Relaxed structures: BiOCl on Sb2Te3

In the stack, the two sheets are strained by up to about 3% to share a cell.

The stack (Bi30Cl30O30Sb28Te42), relaxed in r2SCAN+rVV10:
160
Lattice="11.4142 0 0 0 19.3915 0 0 0 30.1597" pbc="T T F"
Te 0.016 0.011 7.004
Te 7.356 1.396 7.005
Te 3.277 2.78 7.005
Te 10.617 4.167 7.005
Te 6.54 5.551 7.005
Te 2.461 6.934 7.005
Te 9.8 8.321 7.006
Te 5.722 9.705 7.005
Te 1.643 11.089 7.005
Te 8.983 12.476 7.005
Te 4.905 13.859 7.004
Te 0.828 15.246 7.004
Te 8.168 16.632 7.004
Te 4.091 18.015 7.004
Sb 2.449 0.461 8.701
Sb 9.784 1.842 8.7
Sb 5.708 3.231 8.704
Sb 1.633 4.616 8.699
Sb 8.968 6.001 8.699
Sb 4.894 7.389 8.702
Sb 0.819 8.775 8.697
Sb 8.154 10.16 8.699
Sb 4.082 11.547 8.701
Sb 0.004 12.931 8.699
Sb 7.34 14.315 8.702
Sb 3.267 15.701 8.702
Sb 10.601 17.082 8.701
Sb 6.524 18.467 8.704
Te 4.893 0.921 10.69
Te 0.82 2.304 10.695
Te 8.156 3.695 10.695
Te 4.081 5.073 10.692
Te 0.005 6.461 10.697
Te 7.339 7.85 10.691
Te 3.262 9.229 10.691
Te 10.6 10.621 10.692
Te 6.519 12.008 10.684
Te 2.441 13.387 10.69
Te 9.782 14.78 10.687
Te 5.702 16.162 10.685
Te 1.629 17.542 10.691
Te 8.97 18.935 10.691
Sb 0 0.004 12.684
Sb 7.339 1.383 12.688
Sb 3.257 2.774 12.693
Sb 10.599 4.156 12.681
Sb 6.519 5.537 12.685
Sb 2.441 6.928 12.684
Sb 9.785 8.306 12.667
Sb 5.702 9.691 12.677
Sb 1.63 11.08 12.675
Sb 8.97 12.461 12.663
Sb 4.889 13.849 12.682
Sb 0.816 15.238 12.678
Sb 8.154 16.619 12.677
Sb 4.075 18.009 12.693
Te 8.145 10.155 14.348
Te 2.428 0.448 14.399
Te 9.768 1.83 14.383
Te 5.698 3.232 14.392
Te 1.625 4.6 14.393
Te 8.97 5.991 14.367
Te 4.89 7.391 14.385
Te 0.811 8.747 14.372
Te 4.065 11.541 14.381
Te 11.392 12.899 14.361
Te 7.31 14.314 14.359
Te 3.24 15.688 14.39
Te 10.567 17.06 14.374
Te 6.498 18.467 14.385
Cl 0.316 2.112 17.826
Cl 4.111 2.108 17.831
Cl 7.912 2.11 17.829
Cl 0.301 5.996 17.826
Cl 4.106 5.973 17.836
Cl 0.3 9.885 17.845
Cl 4.112 9.853 17.833
Cl 4.12 13.744 17.827
Cl 0.327 17.63 17.847
Cl 4.119 17.626 17.826
Cl 7.933 17.615 17.834
Cl 7.899 5.988 17.856
Cl 7.914 9.857 17.879
Cl 7.935 13.729 17.863
Cl 0.318 13.764 17.86
Bi 2.212 0.171 19.218
Bi 6.015 0.171 19.222
Bi 9.821 0.172 19.225
Bi 2.213 4.047 19.22
Bi 6.015 4.047 19.222
Bi 9.822 4.046 19.226
Bi 2.213 7.924 19.225
Bi 6.014 7.924 19.226
Bi 9.823 7.924 19.23
Bi 2.213 11.805 19.228
Bi 6.014 11.806 19.23
Bi 9.822 11.805 19.231
Bi 2.212 15.685 19.223
Bi 6.014 15.685 19.227
Bi 9.821 15.685 19.228
O 0.309 0.172 20.507
O 4.116 0.171 20.507
O 7.919 0.171 20.506
O 2.212 2.111 20.486
O 6.016 2.109 20.486
O 9.821 2.11 20.485
O 0.308 4.049 20.507
O 4.113 4.047 20.508
O 7.919 4.047 20.508
O 2.21 5.987 20.485
O 6.014 5.985 20.489
O 9.821 5.986 20.487
O 0.309 7.926 20.508
O 4.11 7.924 20.508
O 7.917 7.924 20.51
O 2.211 9.866 20.486
O 6.013 9.865 20.49
O 9.822 9.865 20.491
O 0.312 11.807 20.51
O 4.114 11.805 20.509
O 7.918 11.805 20.512
O 2.214 13.745 20.487
O 6.015 13.744 20.486
O 9.822 13.746 20.491
O 0.312 15.685 20.51
O 4.117 15.684 20.508
O 7.919 15.683 20.509
O 2.214 17.623 20.487
O 6.017 17.622 20.485
O 9.822 17.624 20.487
Bi 0.311 2.108 21.769
Bi 4.113 2.109 21.768
Bi 7.917 2.11 21.769
Bi 0.309 5.986 21.77
Bi 4.113 5.985 21.769
Bi 7.917 5.987 21.769
Bi 0.309 9.865 21.771
Bi 4.113 9.864 21.771
Bi 7.917 9.865 21.77
Bi 0.31 13.745 21.771
Bi 4.113 13.745 21.772
Bi 7.919 13.744 21.771
Bi 0.311 17.623 21.769
Bi 4.113 17.624 21.769
Bi 7.918 17.623 21.769
Cl 2.216 0.171 23.162
Cl 6.021 0.17 23.162
Cl 9.825 0.171 23.162
Cl 2.211 4.049 23.163
Cl 6.016 4.048 23.163
Cl 9.821 4.049 23.162
Cl 2.212 7.927 23.162
Cl 6.017 7.927 23.162
Cl 9.823 7.927 23.162
Cl 2.213 11.806 23.162
Cl 6.017 11.806 23.162
Cl 9.823 11.806 23.162
Cl 2.213 15.683 23.163
Cl 6.017 15.683 23.163
Cl 9.821 15.683 23.163
